Relaxed structures from a DFT study of the fcc Cu(111) / 7.5 Si atoms per nm² / fcc Cu(111) junction

They can include metastable forms and reference structures, such as a clean host or a free molecule. Learned potentials proposed many of the starting structures, and made any amorphous part.

The stack (Cu115Si5), relaxed in r2SCAN under constraints:
120
Lattice="8.7585 0 0 -4.3793 7.5851 0 0 0 34" pbc="T T F"
Cu 2.92 0 6.5
Cu 7.299 0 6.5
Cu 0.73 1.264 6.5
Cu 5.109 1.264 6.5
Cu -1.46 2.528 6.5
Cu 2.92 2.528 6.5
Cu 0.73 3.793 6.5
Cu 5.109 3.793 6.5
Cu -1.46 5.057 6.5
Cu 2.92 5.057 6.5
Cu -3.649 6.321 6.5
Cu 0.73 6.321 6.5
Cu 1.46 0 8.564
Cu 5.839 0 8.564
Cu -0.73 1.264 8.564
Cu 3.649 1.264 8.564
Cu 1.46 2.528 8.564
Cu 5.839 2.528 8.564
Cu -0.73 3.793 8.564
Cu 3.649 3.793 8.564
Cu -2.92 5.057 8.564
Cu 1.46 5.057 8.564
Cu -0.73 6.321 8.564
Cu 3.649 6.321 8.564
Cu 0.002 0.003 10.62
Cu 4.384 0 10.623
Cu 2.189 1.268 10.623
Cu 6.567 1.266 10.623
Cu 0 2.528 10.621
Cu 4.38 2.527 10.629
Cu -2.188 3.792 10.622
Cu 2.193 3.791 10.622
Cu 0.004 5.059 10.622
Cu 4.38 5.056 10.622
Cu -2.189 6.321 10.618
Cu 2.19 6.32 10.621
Cu 2.929 0.011 12.672
Cu 0.731 1.268 12.701
Cu 5.113 1.265 12.707
Cu 2.922 2.531 12.706
Cu 7.305 2.516 12.691
Cu 0.732 3.791 12.679
Cu 5.111 3.793 12.688
Cu -1.45 5.059 12.685
Cu 2.908 5.054 12.689
Cu -3.65 6.33 12.684
Cu 0.734 6.321 12.7
Cu 2.92 7.583 12.678
Si -2.92 5.064 14.672
Cu 3.63 1.24 14.765
Cu 8.007 1.253 14.761
Cu 1.443 2.54 14.766
Cu 5.819 2.564 14.781
Cu -0.735 3.796 14.757
Cu 3.684 3.8 14.78
Cu 1.452 5.037 14.764
Cu -0.752 6.32 14.763
Cu 3.649 6.322 14.76
Cu -2.917 7.57 14.759
Cu 1.472 7.581 14.765
Cu 0.733 1.229 16.839
Cu 5.116 1.253 16.843
Cu 2.909 2.526 16.841
Si 0.703 3.775 16.839
Cu -1.497 5.025 16.815
Cu 0.704 6.305 16.842
Cu 5.11 6.27 16.814
Si 2.919 7.549 16.837
Si 2.933 0.015 16.852
Cu 7.304 2.491 16.855
Si 5.081 3.742 16.913
Cu 2.89 5.039 16.858
Cu 3.636 1.232 18.919
Cu 8.018 1.226 18.922
Cu 1.441 2.517 18.914
Cu 5.83 2.508 18.944
Cu -0.725 3.773 18.917
Cu 3.646 3.769 18.944
Cu 1.441 5.023 18.924
Cu 5.823 5.02 18.917
Cu -0.751 6.306 18.911
Cu 3.64 6.31 18.916
Cu -2.912 7.555 18.911
Cu 1.469 7.559 18.915
Cu 2.177 1.241 20.981
Cu 6.56 1.237 20.99
Cu -0.013 2.504 20.984
Cu 4.367 2.501 20.993
Cu 2.177 3.768 20.988
Cu 6.562 3.771 20.988
Cu -0.013 5.036 20.984
Cu 4.37 5.036 20.988
Cu -2.201 6.296 20.983
Cu 2.181 6.294 20.983
Cu -0.007 7.56 20.98
Cu 4.375 7.561 20.982
Cu 0.724 1.241 23.046
Cu 5.103 1.241 23.046
Cu 2.914 2.505 23.046
Cu 7.293 2.505 23.046
Cu 0.724 3.769 23.046
Cu 5.103 3.769 23.046
Cu -1.466 5.033 23.046
Cu 2.914 5.033 23.046
Cu 0.724 6.297 23.046
Cu 5.103 6.297 23.046
Cu -1.466 7.561 23.046
Cu 2.914 7.561 23.046
Cu 3.644 1.241 25.11
Cu 8.023 1.241 25.11
Cu 1.454 2.505 25.11
Cu 5.833 2.505 25.11
Cu -0.736 3.769 25.11
Cu 3.644 3.769 25.11
Cu 1.454 5.033 25.11
Cu 5.833 5.033 25.11
Cu -0.736 6.297 25.11
Cu 3.644 6.297 25.11
Cu -2.925 7.561 25.11
Cu 1.454 7.561 25.11

The stack (Cu115Si5), relaxed in r2SCAN under constraints:
120
Lattice="8.7585 0 0 -4.3793 7.5851 0 0 0 34" pbc="T T F"
Cu 2.92 0 6.5
Cu 7.299 0 6.5
Cu 0.73 1.264 6.5
Cu 5.109 1.264 6.5
Cu -1.46 2.528 6.5
Cu 2.92 2.528 6.5
Cu 0.73 3.793 6.5
Cu 5.109 3.793 6.5
Cu -1.46 5.057 6.5
Cu 2.92 5.057 6.5
Cu -3.649 6.321 6.5
Cu 0.73 6.321 6.5
Cu 1.46 0 8.564
Cu 5.839 0 8.564
Cu -0.73 1.264 8.564
Cu 3.649 1.264 8.564
Cu 1.46 2.528 8.564
Cu 5.839 2.528 8.564
Cu -0.73 3.793 8.564
Cu 3.649 3.793 8.564
Cu -2.92 5.057 8.564
Cu 1.46 5.057 8.564
Cu -0.73 6.321 8.564
Cu 3.649 6.321 8.564
Cu 0.001 0.001 10.621
Cu 4.383 0 10.623
Cu 2.194 1.264 10.621
Cu 6.571 1.266 10.625
Cu 0 2.531 10.62
Cu 4.379 2.526 10.62
Cu -2.185 3.793 10.621
Cu 2.192 3.791 10.625
Cu 0.003 5.056 10.623
Cu 4.38 5.056 10.621
Cu -2.183 6.321 10.62
Cu 2.191 6.321 10.622
Cu 2.924 0.003 12.696
Cu 7.302 0.002 12.693
Cu 0.745 1.28 12.678
Cu 5.116 1.256 12.699
Cu -1.452 2.528 12.697
Cu 2.927 2.528 12.697
Cu 0.737 3.801 12.699
Cu 5.124 3.776 12.678
Cu -1.456 5.053 12.696
Cu 2.923 5.054 12.693
Cu -3.635 6.321 12.676
Cu 0.717 6.321 12.689
Si 3.664 6.32 14.678
Cu -0.723 1.261 14.764
Cu 3.656 1.276 14.765
Cu 1.447 2.537 14.757
Cu 5.826 2.519 14.757
Cu -0.723 3.78 14.765
Cu 3.656 3.794 14.764
Cu 1.489 5.087 14.782
Cu 5.829 5.07 14.761
Cu -0.759 6.32 14.764
Cu -2.93 7.571 14.761
Cu 1.489 7.554 14.782
Cu 4.367 0.009 16.837
Cu 2.155 1.245 16.833
Si -0.035 2.511 16.836
Si 4.345 2.545 16.836
Cu 6.535 3.811 16.833
Cu -0.012 5.047 16.837
Cu 4.327 5.077 16.818
Cu 4.327 7.564 16.818
Cu 6.529 1.288 16.859
Cu 2.15 3.768 16.858
Si -2.172 6.32 16.86
Si 2.126 6.32 16.915
Cu 3.619 1.279 18.911
Cu 8.003 1.271 18.918
Cu 1.409 2.519 18.922
Cu 5.788 2.536 18.922
Cu -0.76 3.776 18.911
Cu 3.624 3.784 18.918
Cu 1.426 5.058 18.942
Cu 5.807 5.072 18.911
Cu -0.772 6.32 18.917
Cu 3.598 6.32 18.918
Cu -2.951 7.569 18.91
Cu 1.426 7.582 18.942
Cu 2.886 0.001 20.98
Cu 7.267 0 20.988
Cu 0.697 1.259 20.984
Cu 5.072 1.267 20.987
Cu 2.882 2.529 20.98
Cu 7.262 2.526 20.98
Cu 0.693 3.788 20.987
Cu 5.076 3.797 20.984
Cu -1.493 5.054 20.98
Cu 2.887 5.055 20.988
Cu 0.691 6.32 20.99
Cu 5.072 6.32 20.981
Cu 4.34 -0.001 23.044
Cu 8.719 -0.001 23.044
Cu 2.15 1.264 23.044
Cu 6.529 1.264 23.044
Cu -0.039 2.528 23.044
Cu 4.34 2.528 23.044
Cu 2.15 3.792 23.044
Cu 6.529 3.792 23.044
Cu -0.039 5.056 23.044
Cu 4.34 5.056 23.044
Cu -2.229 6.32 23.044
Cu 2.15 6.32 23.044
Cu 1.42 -0.001 25.109
Cu 5.8 -0.001 25.109
Cu 3.61 1.264 25.109
Cu 7.989 1.264 25.109
Cu 1.42 2.528 25.109
Cu 5.8 2.528 25.109
Cu -0.769 3.792 25.109
Cu 3.61 3.792 25.109
Cu 1.42 5.056 25.109
Cu 5.8 5.056 25.109
Cu -0.769 6.32 25.109
Cu 3.61 6.32 25.109

The stack (Cu115Si5), relaxed in r2SCAN under constraints:
120
Lattice="8.7585 0 0 -4.3793 7.5851 0 0 0 34" pbc="T T F"
Cu 2.92 0 6.5
Cu 7.299 0 6.5
Cu 0.73 1.264 6.5
Cu 5.109 1.264 6.5
Cu -1.46 2.528 6.5
Cu 2.92 2.528 6.5
Cu 0.73 3.793 6.5
Cu 5.109 3.793 6.5
Cu -1.46 5.057 6.5
Cu 2.92 5.057 6.5
Cu -3.649 6.321 6.5
Cu 0.73 6.321 6.5
Cu 1.46 0 8.564
Cu 5.839 0 8.564
Cu -0.73 1.264 8.564
Cu 3.649 1.264 8.564
Cu 1.46 2.528 8.564
Cu 5.839 2.528 8.564
Cu -0.73 3.793 8.564
Cu 3.649 3.793 8.564
Cu -2.92 5.057 8.564
Cu 1.46 5.057 8.564
Cu -0.73 6.321 8.564
Cu 3.649 6.321 8.564
Cu 0.001 0 10.623
Cu 4.378 0.003 10.623
Cu 2.191 1.262 10.623
Cu 6.567 1.266 10.621
Cu 0.002 2.528 10.62
Cu 4.381 2.529 10.62
Cu -2.188 3.796 10.623
Cu 2.188 3.791 10.621
Cu -0.002 5.054 10.623
Cu 4.381 5.057 10.623
Cu -2.187 6.321 10.63
Cu 2.192 6.321 10.618
Cu 2.92 0.001 12.706
Cu 7.294 0.006 12.685
Cu 0.741 1.274 12.691
Cu 5.11 1.266 12.7
Cu -1.454 2.529 12.679
Cu 2.925 2.528 12.679
Cu 0.73 3.792 12.7
Cu 5.12 3.783 12.691
Cu -1.459 5.056 12.706
Cu 2.914 5.052 12.685
Cu -3.647 6.321 12.689
Cu 0.717 6.321 12.67
Si 3.639 6.321 14.672
Cu 3.64 1.281 14.766
Cu 8.02 1.262 14.758
Cu 1.474 2.521 14.757
Cu 5.853 2.536 14.757
Cu -0.739 3.777 14.766
Cu 3.641 3.796 14.758
Cu 1.465 5.073 14.763
Cu 5.811 5.087 14.783
Cu -0.706 6.321 14.766
Cu -2.948 7.556 14.783
Cu 1.465 7.57 14.763
Cu 2.933 0.011 16.843
Cu 5.144 1.248 16.837
Si -1.425 2.513 16.841
Si 2.954 2.544 16.841
Cu 0.765 3.81 16.837
Cu -1.446 5.047 16.843
Cu 2.973 5.079 16.813
Cu 2.973 7.564 16.813
Cu 0.767 1.286 16.853
Cu 5.146 3.772 16.853
Si -3.581 6.322 16.916
Si 0.713 6.321 16.859
Cu -0.704 1.275 18.917
Cu 3.681 1.28 18.916
Cu 1.512 2.534 18.922
Cu 5.891 2.525 18.922
Cu -0.698 3.778 18.916
Cu 3.675 3.783 18.917
Cu -2.887 5.061 18.944
Cu 1.494 5.074 18.911
Cu -0.682 6.322 18.921
Cu 3.703 6.322 18.916
Cu -2.887 7.582 18.944
Cu 1.494 7.569 18.911
Cu 2.961 0.001 20.984
Cu 7.338 0 20.977
Cu 0.766 1.269 20.984
Cu 5.149 1.262 20.977
Cu -1.421 2.53 20.997
Cu 2.959 2.529 20.997
Cu 0.77 3.796 20.977
Cu 5.145 3.789 20.984
Cu -1.418 5.057 20.984
Cu 2.959 5.059 20.977
Cu -3.612 6.322 21.003
Cu 0.771 6.322 20.994
Cu 0.034 0.001 23.045
Cu 4.414 0.001 23.045
Cu 2.224 1.265 23.045
Cu 6.603 1.265 23.045
Cu 0.034 2.529 23.045
Cu 4.414 2.529 23.045
Cu -2.155 3.794 23.045
Cu 2.224 3.794 23.045
Cu 0.034 5.058 23.045
Cu 4.414 5.058 23.045
Cu -2.155 6.322 23.045
Cu 2.224 6.322 23.045
Cu 1.494 0.001 25.109
Cu 5.873 0.001 25.109
Cu -0.695 1.265 25.109
Cu 3.684 1.265 25.109
Cu 1.494 2.529 25.109
Cu 5.873 2.529 25.109
Cu -0.695 3.794 25.109
Cu 3.684 3.794 25.109
Cu -2.885 5.058 25.109
Cu 1.494 5.058 25.109
Cu -0.695 6.322 25.109
Cu 3.684 6.322 25.109

The stack (Cu115Si5), relaxed in r2SCAN under constraints:
120
Lattice="8.7585 0 0 -4.3793 7.5851 0 0 0 34" pbc="T T F"
Cu 2.92 0 6.5
Cu 7.299 0 6.5
Cu 0.73 1.264 6.5
Cu 5.109 1.264 6.5
Cu -1.46 2.528 6.5
Cu 2.92 2.528 6.5
Cu 0.73 3.793 6.5
Cu 5.109 3.793 6.5
Cu -1.46 5.057 6.5
Cu 2.92 5.057 6.5
Cu -3.649 6.321 6.5
Cu 0.73 6.321 6.5
Cu 1.46 0 8.564
Cu 5.839 0 8.564
Cu -0.73 1.264 8.564
Cu 3.649 1.264 8.564
Cu 1.46 2.528 8.564
Cu 5.839 2.528 8.564
Cu -0.73 3.793 8.564
Cu 3.649 3.793 8.564
Cu -2.92 5.057 8.564
Cu 1.46 5.057 8.564
Cu -0.73 6.321 8.564
Cu 3.649 6.321 8.564
Cu 0.006 0 10.62
Cu 4.381 0 10.622
Cu 2.193 1.265 10.623
Cu 6.57 1.265 10.621
Cu 0.005 2.528 10.621
Cu 4.381 2.531 10.625
Cu -2.19 3.795 10.62
Cu 2.189 3.79 10.62
Cu 0.002 5.055 10.625
Cu 4.384 5.058 10.621
Cu -2.187 6.321 10.623
Cu 2.191 6.32 10.621
Cu 2.905 0 12.689
Cu 7.313 0 12.676
Cu 0.733 1.268 12.696
Cu 5.112 1.267 12.692
Cu -1.446 2.545 12.678
Cu 2.926 2.521 12.699
Cu 0.737 3.793 12.697
Cu 5.116 3.793 12.697
Cu 2.934 5.041 12.678
Cu -1.454 5.066 12.699
Cu -3.646 6.318 12.696
Cu 0.732 6.319 12.692
Si 5.853 0.001 14.677
Cu 1.429 0.001 14.764
Cu 3.677 1.234 14.782
Cu 8.018 1.251 14.761
Cu 1.466 2.542 14.765
Cu 5.845 2.527 14.764
Cu -0.744 3.803 14.756
Cu 3.635 3.784 14.756
Cu -2.913 5.045 14.765
Cu 1.466 5.059 14.764
Cu 3.639 6.335 14.761
Cu -0.702 6.352 14.781
Cu 6.515 1.245 16.817
Cu 2.176 1.275 16.836
Cu -0.035 2.511 16.831
Si 2.154 3.81 16.839
Si 6.533 3.777 16.839
Cu 4.344 5.076 16.831
Cu -2.203 6.313 16.836
Cu 2.136 6.342 16.817
Si 0.015 0.001 16.864
Si 4.313 0.001 16.917
Cu 4.339 2.553 16.856
Cu -0.04 5.034 16.856
Cu 1.414 0.001 18.919
Cu 5.785 0.001 18.917
Cu 7.994 1.249 18.912
Cu 3.615 1.262 18.942
Cu 1.427 2.545 18.913
Cu 5.811 2.54 18.918
Cu -0.784 3.786 18.922
Cu 3.595 3.802 18.922
Cu 1.432 5.048 18.918
Cu 5.806 5.043 18.914
Cu -0.764 6.325 18.941
Cu 3.615 6.339 18.912
Cu 4.34 0.002 21.001
Cu 8.717 0.002 20.993
Cu 2.147 1.266 20.983
Cu 6.529 1.265 20.977
Cu -0.041 2.527 20.977
Cu 4.341 2.535 20.982
Cu 2.148 3.793 20.997
Cu 6.528 3.795 20.997
Cu -0.038 5.054 20.982
Cu 4.338 5.061 20.977
Cu -2.233 6.322 20.983
Cu 2.149 6.324 20.977
Cu 2.883 0.002 23.044
Cu 7.263 0.002 23.044
Cu 0.694 1.266 23.044
Cu 5.073 1.266 23.044
Cu 2.883 2.53 23.044
Cu 7.263 2.53 23.044
Cu 0.694 3.795 23.044
Cu 5.073 3.795 23.044
Cu -1.496 5.059 23.044
Cu 2.883 5.059 23.044
Cu 0.694 6.323 23.044
Cu 5.073 6.323 23.044
Cu 1.424 0.002 25.108
Cu 5.803 0.002 25.108
Cu 3.613 1.266 25.108
Cu 7.992 1.266 25.108
Cu 1.424 2.53 25.108
Cu 5.803 2.53 25.108
Cu -0.766 3.795 25.108
Cu 3.613 3.795 25.108
Cu 1.424 5.059 25.108
Cu 5.803 5.059 25.108
Cu -0.766 6.323 25.108
Cu 3.613 6.323 25.108

The stack (Cu115Si5), relaxed in r2SCAN under constraints:
120
Lattice="8.7585 0 0 -4.3793 7.5851 0 0 0 34" pbc="T T F"
Cu 2.92 0 6.5
Cu 7.299 0 6.5
Cu 0.73 1.264 6.5
Cu 5.109 1.264 6.5
Cu -1.46 2.528 6.5
Cu 2.92 2.528 6.5
Cu 0.73 3.793 6.5
Cu 5.109 3.793 6.5
Cu -1.46 5.057 6.5
Cu 2.92 5.057 6.5
Cu -3.649 6.321 6.5
Cu 0.73 6.321 6.5
Cu 1.46 0 8.564
Cu 5.839 0 8.564
Cu -0.73 1.264 8.564
Cu 3.649 1.264 8.564
Cu 1.46 2.528 8.564
Cu 5.839 2.528 8.564
Cu -0.73 3.793 8.564
Cu 3.649 3.793 8.564
Cu -2.92 5.057 8.564
Cu 1.46 5.057 8.564
Cu -0.73 6.321 8.564
Cu 3.649 6.321 8.564
Cu 0.004 0.002 10.618
Cu 4.385 0.001 10.619
Cu 2.19 1.264 10.616
Cu 6.568 1.27 10.618
Cu -0.001 2.526 10.619
Cu 4.381 2.527 10.623
Cu -2.185 3.793 10.624
Cu 2.193 3.791 10.618
Cu 0.005 5.059 10.615
Cu 4.382 5.057 10.617
Cu -2.186 6.319 10.618
Cu 2.19 6.321 10.618
Cu 2.923 0 12.677
Cu 7.296 0.01 12.67
Cu 0.734 1.268 12.698
Cu 5.111 1.265 12.704
Cu -1.458 2.53 12.704
Cu 2.918 2.518 12.689
Cu 0.731 3.792 12.676
Cu 5.112 3.792 12.686
Cu -1.445 5.055 12.688
Cu 2.914 5.059 12.682
Cu -3.643 6.329 12.682
Cu 0.73 6.322 12.698
Si 4.382 5.065 14.665
Cu 6.591 1.241 14.765
Cu 2.215 1.254 14.761
Cu 0.02 2.541 14.766
Cu 4.403 2.565 14.78
Cu 2.198 3.797 14.756
Cu 6.538 3.801 14.779
Cu 0.01 5.039 14.764
Cu -2.186 6.323 14.759
Cu 2.216 6.321 14.763
Cu -0.008 7.582 14.764
Cu 4.38 7.572 14.758
Si 7.288 0.017 16.844
Cu 0.729 1.23 16.835
Cu 5.105 1.255 16.838
Cu -1.447 2.528 16.836
Si 0.761 3.776 16.832
Cu 2.96 5.027 16.811
Cu 0.758 6.306 16.838
Cu 5.111 6.271 16.809
Si -1.457 7.55 16.83
Cu 2.918 2.493 16.851
Si 5.139 3.744 16.904
Cu -1.428 5.04 16.854
Cu 2.203 1.227 18.915
Cu 6.584 1.233 18.911
Cu 0.021 2.518 18.907
Cu 4.391 2.51 18.936
Cu 2.187 3.775 18.91
Cu 6.574 3.771 18.936
Cu 0.022 5.024 18.916
Cu 4.398 5.021 18.909
Cu -2.178 6.312 18.909
Cu 2.213 6.308 18.904
Cu -0.007 7.56 18.908
Cu 4.374 7.557 18.903
Cu -0.715 1.243 20.972
Cu 3.661 1.239 20.981
Cu 1.475 2.506 20.975
Cu 5.854 2.502 20.983
Cu -0.715 3.769 20.979
Cu 3.659 3.773 20.979
Cu -2.908 5.038 20.979
Cu 1.475 5.038 20.975
Cu -0.718 6.296 20.974
Cu 3.663 6.298 20.974
Cu -2.912 7.562 20.973
Cu 1.469 7.561 20.971
Cu 0.739 1.242 23.035
Cu 5.118 1.242 23.035
Cu 2.928 2.506 23.035
Cu 7.307 2.506 23.035
Cu 0.739 3.771 23.035
Cu 5.118 3.771 23.035
Cu -1.451 5.035 23.035
Cu 2.928 5.035 23.035
Cu 0.739 6.299 23.035
Cu 5.118 6.299 23.035
Cu -1.451 7.563 23.035
Cu 2.928 7.563 23.035
Cu 2.198 1.242 25.099
Cu 6.578 1.242 25.099
Cu 0.009 2.506 25.099
Cu 4.388 2.506 25.099
Cu 2.198 3.771 25.099
Cu 6.578 3.771 25.099
Cu 0.009 5.035 25.099
Cu 4.388 5.035 25.099
Cu -2.181 6.299 25.099
Cu 2.198 6.299 25.099
Cu 0.009 7.563 25.099
Cu 4.388 7.563 25.099

The stack (Cu115Si5), relaxed in r2SCAN under constraints:
120
Lattice="8.7585 0 0 -4.3793 7.5851 0 0 0 34" pbc="T T F"
Cu 2.92 0 6.5
Cu 7.299 0 6.5
Cu 0.73 1.264 6.5
Cu 5.109 1.264 6.5
Cu -1.46 2.528 6.5
Cu 2.92 2.528 6.5
Cu 0.73 3.793 6.5
Cu 5.109 3.793 6.5
Cu -1.46 5.057 6.5
Cu 2.92 5.057 6.5
Cu -3.649 6.321 6.5
Cu 0.73 6.321 6.5
Cu 1.46 0 8.564
Cu 5.839 0 8.564
Cu -0.73 1.264 8.564
Cu 3.649 1.264 8.564
Cu 1.46 2.528 8.564
Cu 5.839 2.528 8.564
Cu -0.73 3.793 8.564
Cu 3.649 3.793 8.564
Cu -2.92 5.057 8.564
Cu 1.46 5.057 8.564
Cu -0.73 6.321 8.564
Cu 3.649 6.321 8.564
Cu 0.002 0.003 10.62
Cu 4.385 0 10.623
Cu 2.189 1.267 10.623
Cu 6.567 1.265 10.623
Cu 0 2.528 10.621
Cu 4.38 2.527 10.629
Cu -2.188 3.792 10.622
Cu 2.194 3.791 10.622
Cu 0.004 5.058 10.623
Cu 4.38 5.056 10.622
Cu -2.188 6.321 10.618
Cu 2.19 6.32 10.621
Cu 2.93 0.012 12.673
Cu 0.733 1.268 12.7
Cu 5.114 1.264 12.708
Cu -1.453 2.516 12.691
Cu 2.923 2.53 12.707
Cu 0.734 3.79 12.679
Cu 5.112 3.792 12.688
Cu -1.448 5.059 12.684
Cu 2.909 5.054 12.689
Cu -3.649 6.33 12.683
Cu 0.736 6.321 12.7
Cu 2.921 7.583 12.678
Si -2.917 5.062 14.665
Cu 3.632 1.239 14.769
Cu 8.011 1.251 14.762
Cu 1.446 2.539 14.77
Cu 5.822 2.564 14.784
Cu -0.731 3.795 14.756
Cu 3.686 3.8 14.783
Cu 1.454 5.038 14.765
Cu -0.75 6.32 14.764
Cu 3.65 6.323 14.759
Cu -2.914 7.569 14.76
Cu 1.474 7.581 14.767
Cu 0.74 1.225 16.845
Cu 5.116 1.255 16.849
Cu 2.912 2.525 16.848
Si 0.711 3.772 16.842
Cu -1.495 5.02 16.814
Cu 0.701 6.308 16.848
Cu 5.107 6.265 16.813
Si 2.917 7.551 16.841
Si 2.935 0.013 16.86
Cu 7.313 2.488 16.854
Si 5.084 3.742 16.912
Cu 2.886 5.045 16.858
Cu 2.187 1.233 18.932
Cu 6.569 1.227 18.931
Cu 0.002 2.512 18.926
Cu 2.16 3.772 18.931
Cu 6.546 3.768 18.923
Cu -0.01 5.018 18.915
Cu 4.374 5.025 18.924
Cu -2.192 6.312 18.901
Cu 2.178 6.311 18.928
Cu -0.024 7.565 18.932
Cu 4.353 7.555 18.913
Cu 4.369 2.508 18.951
Cu 3.637 1.238 21.003
Cu 8.021 1.239 20.991
Cu 1.45 2.503 20.995
Cu 5.832 2.504 20.994
Cu -0.743 3.768 20.987
Cu 3.634 3.773 20.993
Cu 1.445 5.035 20.991
Cu 5.83 5.036 20.986
Cu -0.743 6.294 20.984
Cu 3.637 6.297 20.989
Cu -2.934 7.558 20.983
Cu 1.445 7.562 20.993
Cu 0.713 1.24 23.051
Cu 5.092 1.24 23.051
Cu 2.902 2.505 23.051
Cu 7.282 2.505 23.051
Cu 0.713 3.769 23.051
Cu 5.092 3.769 23.051
Cu -1.477 5.033 23.051
Cu 2.902 5.033 23.051
Cu 0.713 6.297 23.051
Cu 5.092 6.297 23.051
Cu -1.477 7.561 23.051
Cu 2.902 7.561 23.051
Cu 2.173 1.24 25.115
Cu 6.552 1.24 25.115
Cu -0.017 2.505 25.115
Cu 4.362 2.505 25.115
Cu 2.173 3.769 25.115
Cu 6.552 3.769 25.115
Cu -0.017 5.033 25.115
Cu 4.362 5.033 25.115
Cu -2.207 6.297 25.115
Cu 2.173 6.297 25.115
Cu -0.017 7.561 25.115
Cu 4.362 7.561 25.115

The stack (Cu115Si5), relaxed in r2SCAN under constraints:
120
Lattice="8.7585 0 0 -4.3793 7.5851 0 0 0 34" pbc="T T F"
Cu 2.92 0 6.5
Cu 7.299 0 6.5
Cu 0.73 1.264 6.5
Cu 5.109 1.264 6.5
Cu -1.46 2.528 6.5
Cu 2.92 2.528 6.5
Cu 0.73 3.793 6.5
Cu 5.109 3.793 6.5
Cu -1.46 5.057 6.5
Cu 2.92 5.057 6.5
Cu -3.649 6.321 6.5
Cu 0.73 6.321 6.5
Cu 1.46 0 8.564
Cu 5.839 0 8.564
Cu -0.73 1.264 8.564
Cu 3.649 1.264 8.564
Cu 1.46 2.528 8.564
Cu 5.839 2.528 8.564
Cu -0.73 3.793 8.564
Cu 3.649 3.793 8.564
Cu -2.92 5.057 8.564
Cu 1.46 5.057 8.564
Cu -0.73 6.321 8.564
Cu 3.649 6.321 8.564
Cu 0 0.001 10.619
Cu 4.382 0 10.623
Cu 2.193 1.263 10.619
Cu 6.569 1.267 10.623
Cu 0 2.531 10.619
Cu 4.379 2.526 10.619
Cu -2.186 3.794 10.619
Cu 2.19 3.79 10.623
Cu 0.002 5.056 10.623
Cu 4.379 5.056 10.619
Cu -2.184 6.321 10.619
Cu 2.19 6.321 10.62
Cu 2.921 0.003 12.693
Cu 7.298 0.003 12.687
Cu 0.742 1.28 12.674
Cu 5.113 1.256 12.696
Cu -1.454 2.529 12.693
Cu 2.925 2.527 12.693
Cu 0.734 3.8 12.696
Cu 5.121 3.776 12.674
Cu -1.458 5.053 12.693
Cu 2.919 5.053 12.687
Cu -3.637 6.321 12.671
Cu 0.713 6.321 12.688
Si 3.66 6.321 14.664
Cu -0.726 1.263 14.756
Cu 3.654 1.276 14.763
Cu 1.443 2.534 14.753
Cu 5.822 2.522 14.753
Cu -0.725 3.78 14.763
Cu 3.653 3.793 14.756
Cu 1.485 5.086 14.78
Cu 5.827 5.071 14.757
Cu -0.763 6.321 14.764
Cu -2.932 7.57 14.757
Cu 1.485 7.555 14.78
Cu 4.362 0.008 16.838
Cu 2.152 1.239 16.831
Si -0.04 2.515 16.831
Si 4.339 2.541 16.831
Cu 6.531 3.817 16.831
Cu -0.017 5.048 16.838
Cu 4.318 5.076 16.808
Cu 4.318 7.565 16.808
Cu 6.527 1.294 16.85
Cu 2.148 3.762 16.85
Si -2.182 6.321 16.861
Si 2.12 6.321 16.905
Cu 0.683 1.274 18.903
Cu 5.067 1.28 18.922
Cu 2.898 2.518 18.916
Cu 7.277 2.538 18.916
Cu 0.687 3.776 18.922
Cu 5.062 3.782 18.903
Cu -1.498 5.067 18.922
Cu 2.879 5.064 18.914
Cu 0.699 6.321 18.937
Cu 5.091 6.321 18.893
Cu -1.498 7.574 18.922
Cu 2.879 7.577 18.914
Cu 1.421 -0.001 20.973
Cu 5.805 0.003 20.981
Cu 3.614 1.262 20.983
Cu 7.993 1.264 20.976
Cu 1.427 2.524 20.978
Cu 5.806 2.532 20.978
Cu -0.765 3.794 20.983
Cu 3.613 3.792 20.976
Cu 1.425 5.053 20.981
Cu 5.8 5.057 20.973
Cu -0.765 6.321 20.988
Cu 3.618 6.321 20.973
Cu 4.348 0 23.037
Cu 8.728 0 23.037
Cu 2.159 1.264 23.037
Cu 6.538 1.264 23.037
Cu -0.031 2.528 23.037
Cu 4.348 2.528 23.037
Cu 2.159 3.793 23.037
Cu 6.538 3.793 23.037
Cu -0.031 5.057 23.037
Cu 4.348 5.057 23.037
Cu -2.221 6.321 23.037
Cu 2.159 6.321 23.037
Cu 2.889 0 25.101
Cu 7.268 0 25.101
Cu 0.699 1.264 25.101
Cu 5.078 1.264 25.101
Cu 2.889 2.528 25.101
Cu 7.268 2.528 25.101
Cu 0.699 3.793 25.101
Cu 5.078 3.793 25.101
Cu -1.491 5.057 25.101
Cu 2.889 5.057 25.101
Cu 0.699 6.321 25.101
Cu 5.078 6.321 25.101
